Relaxed structures from a DFT study of Al on Si's site next to interstitial Li in SiO2 (P3221)

They can include metastable forms, forms that only their symmetry keeps from distorting, and reference structures, such as a clean host or a free molecule. Many lattices were held, and may come from another functional. Learned potentials proposed many of the starting structures, and made any amorphous part.

A supercell with the defect (1 Al, 1 Li, 48 O and 23 Si atoms), relaxed in r2SCAN:
73
Lattice="0 -8.5203 -5.416 0 8.5203 -5.416 9.8384 0 -5.416" pbc="T T T"
O 8.164 0.598 -13.816
O 6.298 -1.147 -13.278
O 8.742 3.104 -13.281
Si 9.651 -4.269 -12.642
Si 7.235 -0.001 -12.64
Si 9.654 4.268 -12.634
O 8.648 5.403 -12.066
O 8.74 -3.105 -11.996
O 6.297 1.146 -12.002
O 3.215 -0.623 -11.466
O 8.162 -0.599 -11.461
O 5.75 3.653 -11.492
Si 8.697 6.476 -10.857
Si 3.743 -2 -10.812
Si 8.698 -1.982 -10.84
Si 6.252 2.27 -10.841
O 7.692 -6.064 -10.206
O 5.205 -1.722 -10.167
O 2.769 2.506 -10.231
O 7.717 2.493 -10.203
O 7.69 -2.458 -9.655
O 0.32 1.756 -9.664
O 5.249 1.805 -9.665
O 7.718 6.023 -9.658
O 2.769 -2.538 -9.643
Si 3.761 2.021 -9.053
Si 8.7 -6.539 -9.022
Si 1.269 -2.339 -9.047
Si 6.225 -2.243 -9.035
Si 8.696 2.042 -9.002
Si 6.253 6.247 -9.02
O 0.726 -3.751 -8.452
O 5.702 -3.605 -8.37
O 3.333 0.642 -8.362
O 8.209 0.618 -8.396
O 5.751 4.865 -8.366
O 3.867 -5.418 -7.877
O 1.201 -1.252 -7.899
O 6.276 -1.083 -7.864
O 3.82 3.165 -7.904
O 8.646 3.115 -7.794
Si 4.776 -4.268 -7.215
Al 2.14 -0.002 -7.222
Li 4.723 -0.001 -7.226
Si 7.323 -0.001 -7.222
Si 4.776 4.265 -7.228
O 1.348 -7.376 -6.589
O 6.277 1.082 -6.581
O 3.864 5.413 -6.567
O 3.817 -3.17 -6.54
O 1.202 1.248 -6.544
O 0.756 -4.875 -6.058
O 3.336 -0.645 -6.086
O 5.701 3.603 -6.072
O 8.208 -0.622 -6.047
O 0.729 3.747 -5.993
Si 1.298 -6.254 -5.429
Si 3.761 -2.024 -5.393
Si 6.227 2.24 -5.409
Si 1.269 2.335 -5.397
O 0.352 6.636 -4.895
O 0.318 -1.757 -4.781
O 5.249 -1.811 -4.781
O 2.771 2.533 -4.8
O 5.207 1.717 -4.277
O 2.768 -2.504 -4.213
O 0.352 1.883 -4.133
Si 1.297 -2.265 -3.6
Si 3.745 1.995 -3.632
O 0.758 -3.645 -2.969
O 3.218 0.618 -2.977
O 1.345 -1.143 -2.44
Si 2.289 -0.001 -1.806

A supercell with the defect (1 Al, 1 Li, 48 O and 23 Si atoms), relaxed in HSE06:
73
Lattice="0 -8.5203 -5.416 0 8.5203 -5.416 9.8384 0 -5.416" pbc="T T T"
O 8.168 0.609 -13.807
O 6.307 -1.139 -13.286
O 8.75 3.112 -13.293
Si 9.659 -4.269 -12.642
Si 7.243 -0.002 -12.639
Si 9.658 4.267 -12.634
O 8.652 5.393 -12.059
O 8.751 -3.114 -11.983
O 6.307 1.135 -11.991
O 3.225 -0.633 -11.478
O 8.168 -0.611 -11.471
O 5.76 3.641 -11.507
Si 8.691 6.47 -10.86
Si 3.742 -2.005 -10.814
Si 8.695 -1.987 -10.837
Si 6.25 2.264 -10.843
O 7.676 -6.066 -10.196
O 5.192 -1.72 -10.157
O 2.755 2.502 -10.217
O 7.704 2.492 -10.192
O 2.757 -2.538 -9.659
O 7.676 -2.456 -9.665
O 0.303 1.754 -9.679
O 5.235 1.808 -9.678
O 7.704 6.024 -9.669
Si 1.266 -2.333 -9.051
Si 3.759 2.027 -9.051
Si 8.695 -6.535 -9.024
Si 6.22 -2.235 -9.035
Si 8.691 2.048 -9.001
Si 6.25 6.251 -9.018
O 0.729 -3.738 -8.444
O 5.703 -3.592 -8.362
O 8.208 0.631 -8.385
O 5.76 4.874 -8.354
O 3.345 0.654 -8.348
O 3.876 -5.409 -7.887
O 1.212 -1.242 -7.912
O 6.279 -1.073 -7.873
O 3.828 3.176 -7.915
O 8.652 3.125 -7.801
Si 4.784 -4.268 -7.217
Al 2.149 -0.002 -7.222
Li 4.726 -0.002 -7.222
Si 7.324 -0.001 -7.222
Si 4.785 4.264 -7.228
O 1.36 -7.386 -6.58
O 6.279 1.072 -6.572
O 3.877 5.406 -6.56
O 3.828 -3.181 -6.529
O 1.212 1.238 -6.533
O 0.763 -4.888 -6.071
O 3.345 -0.658 -6.096
O 8.207 -0.634 -6.058
O 5.703 3.59 -6.081
O 0.729 3.735 -6.001
Si 1.295 -6.262 -5.429
Si 3.758 -2.031 -5.393
Si 6.22 2.233 -5.409
Si 1.266 2.33 -5.394
O 0.338 6.634 -4.888
O 0.303 -1.755 -4.765
O 5.235 -1.813 -4.767
O 2.758 2.535 -4.788
O 5.193 1.716 -4.288
O 2.754 -2.505 -4.227
O 0.339 1.884 -4.14
Si 1.295 -2.26 -3.598
Si 3.742 2.002 -3.632
O 0.761 -3.634 -2.958
O 3.224 0.63 -2.969
O 1.359 -1.136 -2.448
Si 2.3 -0.001 -1.806

A supercell with the defect (1 Al, 1 Li, 48 O and 23 Si atoms), relaxed in PBEsol:
73
Lattice="0 -8.5203 -5.416 0 8.5203 -5.416 9.8384 0 -5.416" pbc="T T T"
O 8.159 0.575 -13.834
O 6.279 -1.16 -13.258
O 8.723 3.091 -13.262
Si 9.646 -4.27 -12.642
Si 7.226 0 -12.639
Si 9.646 4.269 -12.635
O 8.632 5.417 -12.082
O 8.723 -3.093 -12.014
O 6.28 1.161 -12.019
O 5.744 3.675 -11.472
O 3.213 -0.6 -11.449
O 8.159 -0.577 -11.443
Si 8.703 6.482 -10.856
Si 3.746 -1.992 -10.81
Si 8.704 -1.975 -10.841
Si 6.255 2.277 -10.839
O 7.711 -6.053 -10.221
O 5.224 -1.711 -10.182
O 2.789 2.513 -10.249
O 7.735 2.503 -10.218
O 2.788 -2.543 -9.623
O 7.711 -2.468 -9.64
O 0.34 1.744 -9.645
O 5.267 1.794 -9.645
O 7.736 6.015 -9.64
Si 3.763 2.011 -9.052
Si 8.704 -6.547 -9.02
Si 1.272 -2.345 -9.043
Si 6.231 -2.25 -9.036
Si 8.704 2.036 -9.003
Si 6.255 6.243 -9.02
O 0.727 -3.774 -8.467
O 5.7 -3.628 -8.387
O 3.33 0.619 -8.374
O 8.213 0.596 -8.415
O 5.744 4.845 -8.386
O 3.848 -5.431 -7.86
O 1.179 -1.267 -7.877
O 3.801 3.15 -7.886
O 6.266 -1.095 -7.849
O 8.633 3.1 -7.777
Si 4.767 -4.268 -7.215
Al 2.127 -0.001 -7.222
Li 4.719 -0.002 -7.223
Si 7.322 -0.001 -7.222
Si 4.767 4.265 -7.228
O 1.329 -7.363 -6.606
O 3.8 -3.153 -6.559
O 6.266 1.093 -6.596
O 1.181 1.265 -6.566
O 3.846 5.428 -6.583
O 3.33 -0.622 -6.071
O 5.7 3.625 -6.056
O 0.753 -4.853 -6.038
O 8.211 -0.599 -6.028
O 0.728 3.772 -5.978
Si 1.302 -6.249 -5.428
Si 3.763 -2.014 -5.392
Si 6.231 2.247 -5.408
Si 1.273 2.344 -5.401
O 0.373 6.643 -4.909
O 5.267 -1.797 -4.8
O 0.34 -1.745 -4.8
O 2.789 2.544 -4.821
O 5.224 1.707 -4.262
O 2.789 -2.515 -4.195
O 0.373 1.877 -4.119
Si 1.301 -2.273 -3.601
Si 3.746 1.989 -3.635
O 0.751 -3.668 -2.991
O 3.211 0.598 -2.997
O 1.328 -1.159 -2.422
Si 2.279 -0.001 -1.806

A supercell with the defect (1 Al, 1 Li, 48 O and 23 Si atoms), relaxed in RPBE:
73
Lattice="0 -8.5203 -5.416 0 8.5203 -5.416 9.8384 0 -5.416" pbc="T T T"
O 8.152 0.562 -13.844
O 6.258 -1.169 -13.247
O 8.708 3.084 -13.246
Si 9.642 -4.271 -12.642
Si 7.212 -0.001 -12.638
Si 9.64 4.27 -12.633
O 8.623 5.426 -12.085
O 8.708 -3.085 -12.03
O 6.258 1.168 -12.029
O 5.735 3.691 -11.461
O 3.216 -0.582 -11.437
O 8.151 -0.563 -11.432
Si 8.709 6.49 -10.85
Si 3.752 -1.984 -10.808
Si 8.707 -1.971 -10.845
Si 6.254 2.284 -10.839
O 2.802 2.529 -10.26
O 7.729 -6.036 -10.227
O 5.244 -1.704 -10.196
O 7.747 2.51 -10.232
O 2.807 -2.542 -9.606
O 7.728 -2.486 -9.633
O 0.355 1.733 -9.63
O 5.279 1.789 -9.631
O 7.747 6.01 -9.627
Si 3.763 2.007 -9.053
Si 8.707 -6.551 -9.016
Si 1.279 -2.349 -9.037
Si 6.24 -2.261 -9.038
Si 8.709 2.029 -9.01
Si 6.254 6.236 -9.021
O 0.738 -3.789 -8.47
O 5.699 -3.648 -8.402
O 3.32 0.602 -8.395
O 8.219 0.579 -8.43
O 5.736 4.828 -8.399
O 3.826 -5.437 -7.852
O 1.162 -1.275 -7.864
O 3.785 3.136 -7.866
O 6.267 -1.109 -7.837
O 8.625 3.093 -7.775
Si 4.755 -4.267 -7.218
Al 2.115 -0.001 -7.222
Li 4.716 -0.002 -7.221
Si 7.326 -0.001 -7.222
Si 4.756 4.265 -7.226
O 1.318 -7.355 -6.615
O 3.783 -3.138 -6.577
O 6.267 1.108 -6.607
O 1.162 1.274 -6.581
O 3.827 5.435 -6.592
O 0.747 -4.838 -6.021
O 3.319 -0.604 -6.049
O 8.219 -0.58 -6.013
O 5.7 3.647 -6.041
O 0.737 3.788 -5.974
Si 1.304 -6.243 -5.425
Si 3.762 -2.009 -5.391
Si 1.278 2.348 -5.407
Si 6.239 2.259 -5.406
O 0.388 6.652 -4.913
O 5.279 -1.792 -4.813
O 0.354 -1.734 -4.814
O 2.807 2.542 -4.839
O 2.801 -2.53 -4.183
O 5.243 1.703 -4.249
O 0.388 1.866 -4.116
Si 1.303 -2.277 -3.603
Si 3.751 1.983 -3.637
O 0.746 -3.682 -3.006
O 3.215 0.581 -3.008
O 1.317 -1.165 -2.413
Si 2.275 0 -1.806
